Relaxed structures: P-6m2 GaSe(0001) on I4/mmm BaO2(001)

6 cells of GaSe(0001) on 5 of BaO2(001), with [1-210] along [100]; the film is strained by +0.8% and −3.0% in the plane and +0.8% along its normal. The learned potential PET-MAD placed the film on the substrate, for up to three pairs of terminations. DFT then relaxed up to 6 Å on each side of the interface, with the rest of the substrate held and the rest of the film rigid, and the same atoms of each slab alone.

The interface (30 Ba, 48 Ga, 60 O and 48 Se atoms), relaxed in r2SCAN+rVV10:
186
Lattice="3.7904 0 0 0 18.9518 0 0 0 64" pbc="T T F"
O 3.787 3.781 6.824
O 3.787 7.572 6.824
O 3.787 11.362 6.824
O 3.787 15.152 6.824
O 3.787 18.943 6.824
Ba 1.89 1.881 7.583
Ba 1.89 5.672 7.583
Ba 1.89 9.462 7.583
Ba 1.89 13.252 7.583
Ba 1.89 17.043 7.583
O 3.784 3.783 8.318
O 3.784 7.573 8.318
O 3.784 11.364 8.318
O 3.784 15.154 8.318
O 3.784 18.944 8.318
O 1.892 1.896 10.221
O 1.892 5.687 10.221
O 1.892 9.477 10.221
O 1.892 13.268 10.221
O 1.892 17.058 10.221
Ba 3.787 3.784 10.963
Ba 3.787 7.574 10.963
Ba 3.787 11.365 10.963
Ba 3.787 15.155 10.963
Ba 3.787 18.945 10.963
O 1.895 1.895 11.7
O 1.895 5.686 11.7
O 1.895 9.476 11.7
O 1.895 13.266 11.7
O 1.895 17.057 11.7
O 0 0 13.617
O 0 3.79 13.617
O 0 7.581 13.617
O 0 11.371 13.617
O 0 15.161 13.617
Ba 1.895 1.895 14.361
Ba 1.895 5.686 14.361
Ba 1.895 9.476 14.361
Ba 1.895 13.266 14.361
Ba 1.895 17.057 14.361
O 0 0 15.106
O 0 3.79 15.106
O 0 7.581 15.106
O 0 11.371 15.106
O 0 15.161 15.106
O 1.895 1.895 17.023
O 1.895 5.686 17.023
O 1.895 9.476 17.023
O 1.895 13.266 17.023
O 1.895 17.057 17.023
Ba 0 0 17.768
Ba 0 3.79 17.768
Ba 0 7.581 17.768
Ba 0 11.371 17.768
Ba 0 15.161 17.768
O 1.895 1.895 18.513
O 1.895 5.686 18.513
O 1.895 9.476 18.513
O 1.895 13.266 18.513
O 1.895 17.057 18.513
O 0 0 20.429
O 0 3.79 20.429
O 0 7.581 20.429
O 0 11.371 20.429
O 0 15.161 20.429
Ba 1.895 1.894 21.168
Ba 1.895 5.686 21.167
Ba 1.895 9.477 21.169
Ba 1.895 13.267 21.17
Ba 1.895 17.055 21.169
O 0 3.79 21.909
O 3.79 7.584 21.909
O 0.001 11.374 21.909
O 3.789 15.16 21.909
O 0.001 18.949 21.909
O 1.924 1.885 23.822
O 1.863 5.693 23.818
O 1.915 9.492 23.829
O 1.892 13.271 23.837
O 1.879 17.044 23.832
Ba 0.001 3.79 24.547
Ba 0.003 7.588 24.55
Ba 3.787 11.377 24.555
Ba 0.002 15.16 24.554
Ba 3.787 18.946 24.552
O 1.885 1.901 25.31
O 1.907 5.685 25.306
O 1.889 9.472 25.317
O 1.895 13.266 25.326
O 1.899 17.062 25.32
Se 0.901 2.335 28.147
Se 2.822 5.475 28.148
Se 0.904 8.621 28.134
Se 2.812 11.784 28.125
Se 0.912 14.96 28.124
Se 2.816 18.133 28.134
Ga 0.915 0.203 29.318
Ga 2.802 3.349 29.329
Ga 0.921 6.495 29.324
Ga 2.805 9.65 29.306
Ga 0.912 12.821 29.296
Ga 2.812 15.994 29.3
Ga 0.916 0.19 31.746
Ga 2.807 3.346 31.75
Ga 0.916 6.502 31.748
Ga 2.806 9.66 31.74
Ga 0.916 12.821 31.737
Ga 2.806 15.983 31.739
Se 0.913 2.32 32.918
Se 2.809 5.479 32.918
Se 0.913 8.637 32.918
Se 2.809 11.796 32.918
Se 0.913 14.954 32.918
Se 2.809 18.113 32.918
Se 0.919 0.202 36.214
Se 2.814 3.361 36.214
Se 0.919 6.519 36.214
Se 2.814 9.678 36.214
Se 0.919 12.837 36.214
Se 2.814 15.995 36.214
Ga 2.813 1.23 37.387
Ga 0.918 4.388 37.387
Ga 2.813 7.547 37.387
Ga 0.918 10.706 37.387
Ga 2.813 13.864 37.387
Ga 0.918 17.023 37.387
Ga 2.813 1.231 39.818
Ga 0.918 4.39 39.818
Ga 2.813 7.549 39.818
Ga 0.918 10.707 39.818
Ga 2.813 13.866 39.818
Ga 0.918 17.024 39.818
Se 0.917 0.204 40.994
Se 2.813 3.362 40.994
Se 0.917 6.521 40.994
Se 2.813 9.68 40.994
Se 0.917 12.838 40.994
Se 2.813 15.997 40.994
Se 0.917 2.324 44.288
Se 2.812 5.482 44.288
Se 0.917 8.641 44.288
Se 2.812 11.8 44.288
Se 0.917 14.958 44.288
Se 2.812 18.117 44.288
Ga 0.916 0.192 45.463
Ga 2.811 3.35 45.463
Ga 0.916 6.509 45.463
Ga 2.811 9.668 45.463
Ga 0.916 12.826 45.463
Ga 2.811 15.985 45.463
Ga 0.914 0.188 47.895
Ga 2.809 3.347 47.895
Ga 0.914 6.505 47.895
Ga 2.809 9.664 47.895
Ga 0.914 12.823 47.895
Ga 2.809 15.981 47.895
Se 0.913 2.32 49.072
Se 2.809 5.479 49.072
Se 0.913 8.637 49.072
Se 2.809 11.796 49.072
Se 0.913 14.954 49.072
Se 2.809 18.113 49.072
Se 0.919 0.202 52.368
Se 2.814 3.361 52.368
Se 0.919 6.519 52.368
Se 2.814 9.678 52.368
Se 0.919 12.837 52.368
Se 2.814 15.995 52.368
Ga 2.814 1.229 53.544
Ga 0.919 4.388 53.544
Ga 2.814 7.546 53.544
Ga 0.919 10.705 53.544
Ga 2.814 13.864 53.544
Ga 0.919 17.022 53.544
Ga 2.815 1.227 55.981
Ga 0.919 4.386 55.981
Ga 2.815 7.545 55.981
Ga 0.919 10.703 55.981
Ga 2.815 13.862 55.981
Ga 0.919 17.02 55.981
Se 0.92 0.2 57.159
Se 2.815 3.359 57.159
Se 0.92 6.518 57.159
Se 2.815 9.676 57.159
Se 0.92 12.835 57.159
Se 2.815 15.993 57.159

The strained slab of P-6m2 GaSe(0001) alone (48 Ga and 48 Se atoms), relaxed in r2SCAN+rVV10:
96
Lattice="3.7904 0 0 0 18.9518 0 0 0 43.2" pbc="T T F"
Se 0.913 2.323 7.085
Se 2.808 5.482 7.085
Se 0.914 8.64 7.087
Se 2.808 11.797 7.087
Se 0.912 14.957 7.086
Se 2.807 18.114 7.086
Ga 0.911 0.19 8.262
Ga 2.807 3.349 8.262
Ga 0.912 6.507 8.263
Ga 2.808 9.666 8.264
Ga 0.912 12.826 8.264
Ga 2.806 15.983 8.263
Ga 0.912 0.191 10.699
Ga 2.807 3.348 10.7
Ga 0.912 6.507 10.7
Ga 2.807 9.666 10.701
Ga 0.912 12.825 10.7
Ga 2.807 15.983 10.699
Se 0.912 2.322 11.875
Se 2.807 5.481 11.875
Se 0.912 8.64 11.875
Se 2.807 11.798 11.875
Se 0.912 14.957 11.875
Se 2.807 18.116 11.875
Se 0.917 0.205 15.171
Se 2.812 3.363 15.171
Se 0.917 6.522 15.171
Se 2.812 9.681 15.171
Se 0.917 12.839 15.171
Se 2.812 15.998 15.171
Ga 2.811 1.232 16.343
Ga 0.916 4.391 16.343
Ga 2.811 7.55 16.343
Ga 0.916 10.708 16.343
Ga 2.811 13.867 16.343
Ga 0.916 17.026 16.343
Ga 2.811 1.234 18.775
Ga 0.916 4.393 18.775
Ga 2.811 7.551 18.775
Ga 0.916 10.71 18.775
Ga 2.811 13.868 18.775
Ga 0.916 17.027 18.775
Se 0.916 0.206 19.951
Se 2.811 3.365 19.951
Se 0.916 6.524 19.951
Se 2.811 9.682 19.951
Se 0.916 12.841 19.951
Se 2.811 15.999 19.951
Se 0.915 2.326 23.245
Se 2.81 5.485 23.245
Se 0.915 8.643 23.245
Se 2.81 11.802 23.245
Se 0.915 14.961 23.245
Se 2.81 18.119 23.245
Ga 0.915 0.194 24.42
Ga 2.81 3.353 24.42
Ga 0.915 6.511 24.42
Ga 2.81 9.67 24.42
Ga 0.915 12.829 24.42
Ga 2.81 15.987 24.42
Ga 0.912 0.191 26.851
Ga 2.808 3.349 26.851
Ga 0.912 6.508 26.851
Ga 2.808 9.667 26.851
Ga 0.912 12.825 26.851
Ga 2.808 15.984 26.851
Se 0.912 2.322 28.029
Se 2.807 5.481 28.029
Se 0.912 8.64 28.029
Se 2.807 11.798 28.029
Se 0.912 14.957 28.029
Se 2.807 18.116 28.029
Se 0.917 0.205 31.325
Se 2.812 3.363 31.325
Se 0.917 6.522 31.325
Se 2.812 9.681 31.325
Se 0.917 12.839 31.325
Se 2.812 15.998 31.325
Ga 2.813 1.231 32.5
Ga 0.917 4.39 32.5
Ga 2.813 7.549 32.5
Ga 0.917 10.707 32.5
Ga 2.813 13.866 32.5
Ga 0.917 17.025 32.5
Ga 2.813 1.23 34.938
Ga 0.918 4.388 34.938
Ga 2.813 7.547 34.938
Ga 0.918 10.706 34.938
Ga 2.813 13.864 34.938
Ga 0.918 17.023 34.938
Se 0.919 0.203 36.115
Se 2.814 3.361 36.115
Se 0.919 6.52 36.115
Se 2.814 9.679 36.115
Se 0.919 12.837 36.115
Se 2.814 15.996 36.115

The interface (30 Ba, 48 Ga, 60 O and 48 Se atoms), relaxed in r2SCAN+rVV10:
186
Lattice="3.7904 0 0 0 18.9518 0 0 0 64" pbc="T T F"
O 3.787 3.781 6.824
O 3.787 7.572 6.824
O 3.787 11.362 6.824
O 3.787 15.152 6.824
O 3.787 18.943 6.824
Ba 1.89 1.881 7.583
Ba 1.89 5.672 7.583
Ba 1.89 9.462 7.583
Ba 1.89 13.252 7.583
Ba 1.89 17.043 7.583
O 3.784 3.783 8.318
O 3.784 7.573 8.318
O 3.784 11.364 8.318
O 3.784 15.154 8.318
O 3.784 18.944 8.318
O 1.892 1.896 10.221
O 1.892 5.687 10.221
O 1.892 9.477 10.221
O 1.892 13.268 10.221
O 1.892 17.058 10.221
Ba 3.787 3.784 10.963
Ba 3.787 7.574 10.963
Ba 3.787 11.365 10.963
Ba 3.787 15.155 10.963
Ba 3.787 18.945 10.963
O 1.895 1.895 11.7
O 1.895 5.686 11.7
O 1.895 9.476 11.7
O 1.895 13.266 11.7
O 1.895 17.057 11.7
O 0 0 13.617
O 0 3.79 13.617
O 0 7.581 13.617
O 0 11.371 13.617
O 0 15.161 13.617
Ba 1.895 1.895 14.361
Ba 1.895 5.686 14.361
Ba 1.895 9.476 14.361
Ba 1.895 13.266 14.361
Ba 1.895 17.057 14.361
O 0 0 15.107
O 0 3.79 15.107
O 0 7.581 15.107
O 0 11.371 15.107
O 0 15.161 15.107
O 1.895 1.895 17.023
O 1.895 5.686 17.023
O 1.895 9.476 17.023
O 1.895 13.266 17.023
O 1.895 17.057 17.023
Ba 0 0 17.768
Ba 0 3.79 17.768
Ba 0 7.581 17.768
Ba 0 11.371 17.768
Ba 0 15.161 17.768
O 1.895 1.895 18.513
O 1.895 5.686 18.513
O 1.895 9.476 18.513
O 1.895 13.266 18.513
O 1.895 17.057 18.513
O 0 0 20.429
O 0 3.79 20.429
O 0 7.581 20.429
O 0 11.371 20.429
O 0 15.161 20.429
Ba 1.896 1.894 21.177
Ba 1.895 5.686 21.177
Ba 1.896 9.477 21.179
Ba 1.895 13.266 21.18
Ba 1.895 17.055 21.179
O 0 3.791 21.908
O 0 7.584 21.908
O 0.002 11.373 21.909
O 3.79 15.16 21.909
O 0.001 18.949 21.908
O 1.927 1.888 23.815
O 1.867 5.697 23.817
O 1.913 9.492 23.826
O 1.898 13.266 23.833
O 1.878 17.043 23.826
Ba 0.001 3.792 24.557
Ba 0.004 7.588 24.561
Ba 3.788 11.375 24.564
Ba 0.005 15.158 24.565
Ba 3.789 18.946 24.56
O 1.885 1.9 25.303
O 1.907 5.683 25.305
O 1.892 9.471 25.314
O 1.896 13.267 25.321
O 1.901 17.062 25.314
Se 0.96 8.486 28.138
Se 2.869 11.654 28.129
Se 0.966 14.833 28.13
Se 2.874 18.003 28.142
Se 0.956 2.2 28.155
Se 2.878 5.339 28.151
Ga 0.973 0.069 29.328
Ga 2.858 3.214 29.337
Ga 0.976 6.36 29.327
Ga 2.862 9.519 29.31
Ga 0.968 12.693 29.301
Ga 2.867 15.864 29.31
Ga 2.862 9.53 31.745
Ga 0.972 12.691 31.742
Ga 2.863 15.853 31.746
Ga 0.972 0.059 31.753
Ga 2.863 3.215 31.756
Ga 0.972 6.371 31.751
Se 0.97 2.19 32.922
Se 2.865 5.348 32.922
Se 0.97 8.507 32.922
Se 2.865 11.665 32.922
Se 0.97 14.824 32.922
Se 2.865 17.983 32.922
Se 2.864 1.151 36.217
Se 0.969 4.309 36.217
Se 2.864 7.468 36.217
Se 0.969 10.627 36.217
Se 2.864 13.785 36.217
Se 0.969 16.944 36.217
Ga 0.968 2.177 37.391
Ga 2.864 5.336 37.391
Ga 0.968 8.495 37.391
Ga 2.864 11.653 37.391
Ga 0.968 14.812 37.391
Ga 2.864 17.971 37.391
Ga 0.966 2.174 39.823
Ga 2.861 5.332 39.823
Ga 0.966 8.491 39.823
Ga 2.861 11.65 39.823
Ga 0.966 14.808 39.823
Ga 2.861 17.967 39.823
Se 2.861 1.147 41.001
Se 0.966 4.306 41.001
Se 2.861 7.464 41.001
Se 0.966 10.623 41.001
Se 2.861 13.781 41.001
Se 0.966 16.94 41.001
Se 0.971 2.188 44.297
Se 2.866 5.346 44.297
Se 0.971 8.505 44.297
Se 2.866 11.664 44.297
Se 0.971 14.822 44.297
Se 2.866 17.981 44.297
Ga 0.97 0.057 45.469
Ga 2.865 3.216 45.469
Ga 0.97 6.374 45.469
Ga 2.865 9.533 45.469
Ga 0.97 12.691 45.469
Ga 2.865 15.85 45.469
Ga 0.97 0.058 47.901
Ga 2.865 3.217 47.901
Ga 0.97 6.376 47.901
Ga 2.865 9.534 47.901
Ga 0.97 12.693 47.901
Ga 2.865 15.852 47.901
Se 0.97 2.19 49.076
Se 2.865 5.348 49.076
Se 0.97 8.507 49.076
Se 2.865 11.665 49.076
Se 0.97 14.824 49.076
Se 2.865 17.983 49.076
Se 2.864 1.151 52.371
Se 0.969 4.309 52.371
Se 2.864 7.468 52.371
Se 0.969 10.627 52.371
Se 2.864 13.785 52.371
Se 0.969 16.944 52.371
Ga 0.969 2.177 53.545
Ga 2.865 5.336 53.545
Ga 0.969 8.495 53.545
Ga 2.865 11.653 53.545
Ga 0.969 14.812 53.545
Ga 2.865 17.97 53.545
Ga 0.969 2.178 55.983
Ga 2.865 5.337 55.983
Ga 0.969 8.495 55.983
Ga 2.865 11.654 55.983
Ga 0.969 14.812 55.983
Ga 2.865 17.971 55.983
Se 2.865 1.151 57.16
Se 0.97 4.309 57.16
Se 2.865 7.468 57.16
Se 0.97 10.627 57.16
Se 2.865 13.785 57.16
Se 0.97 16.944 57.16

The strained slab of P-6m2 GaSe(0001) alone (48 Ga and 48 Se atoms), relaxed in r2SCAN+rVV10:
96
Lattice="3.7904 0 0 0 18.9518 0 0 0 43.2" pbc="T T F"
Se 0.971 2.187 7.088
Se 2.866 5.346 7.086
Se 0.971 8.504 7.086
Se 2.866 11.662 7.086
Se 0.972 14.82 7.086
Se 2.867 17.98 7.087
Ga 0.97 0.056 8.264
Ga 2.865 3.214 8.263
Ga 0.97 6.372 8.264
Ga 2.865 9.53 8.264
Ga 0.97 12.689 8.264
Ga 2.865 15.847 8.263
Ga 0.969 0.056 10.701
Ga 2.865 3.215 10.7
Ga 0.969 6.373 10.7
Ga 2.864 9.532 10.7
Ga 0.969 12.69 10.701
Ga 2.864 15.849 10.701
Se 0.969 2.188 11.876
Se 2.864 5.346 11.876
Se 0.969 8.505 11.876
Se 2.864 11.664 11.876
Se 0.969 14.822 11.876
Se 2.864 17.981 11.876
Se 2.864 1.149 15.171
Se 0.969 4.308 15.171
Se 2.864 7.466 15.171
Se 0.969 10.625 15.171
Se 2.864 13.784 15.171
Se 0.969 16.942 15.171
Ga 0.968 2.176 16.345
Ga 2.863 5.334 16.345
Ga 0.968 8.493 16.345
Ga 2.863 11.652 16.345
Ga 0.968 14.81 16.345
Ga 2.863 17.969 16.345
Ga 0.966 2.172 18.777
Ga 2.861 5.331 18.777
Ga 0.966 8.489 18.777
Ga 2.861 11.648 18.777
Ga 0.966 14.807 18.777
Ga 2.861 17.965 18.777
Se 2.86 1.145 19.955
Se 0.965 4.304 19.955
Se 2.86 7.463 19.955
Se 0.965 10.621 19.955
Se 2.86 13.78 19.955
Se 0.965 16.938 19.955
Se 0.97 2.186 23.25
Se 2.866 5.345 23.25
Se 0.97 8.503 23.25
Se 2.866 11.662 23.25
Se 0.97 14.821 23.25
Se 2.866 17.979 23.25
Ga 0.97 0.055 24.423
Ga 2.865 3.214 24.423
Ga 0.97 6.372 24.423
Ga 2.865 9.531 24.423
Ga 0.97 12.69 24.423
Ga 2.865 15.848 24.423
Ga 0.969 0.057 26.855
Ga 2.865 3.215 26.855
Ga 0.969 6.374 26.855
Ga 2.865 9.533 26.855
Ga 0.969 12.691 26.855
Ga 2.865 15.85 26.855
Se 0.969 2.188 28.03
Se 2.864 5.346 28.03
Se 0.969 8.505 28.03
Se 2.864 11.664 28.03
Se 0.969 14.822 28.03
Se 2.864 17.981 28.03
Se 2.864 1.149 31.325
Se 0.969 4.308 31.325
Se 2.864 7.466 31.325
Se 0.969 10.625 31.325
Se 2.864 13.784 31.325
Se 0.969 16.942 31.325
Ga 0.969 2.176 32.5
Ga 2.864 5.334 32.5
Ga 0.969 8.493 32.5
Ga 2.864 11.652 32.5
Ga 0.969 14.81 32.5
Ga 2.864 17.969 32.5
Ga 0.969 2.176 34.937
Ga 2.864 5.335 34.937
Ga 0.969 8.493 34.937
Ga 2.864 11.652 34.937
Ga 0.969 14.811 34.937
Ga 2.864 17.969 34.937
Se 2.865 1.149 36.114
Se 0.97 4.308 36.114
Se 2.865 7.466 36.114
Se 0.97 10.625 36.114
Se 2.865 13.784 36.114
Se 0.97 16.942 36.114
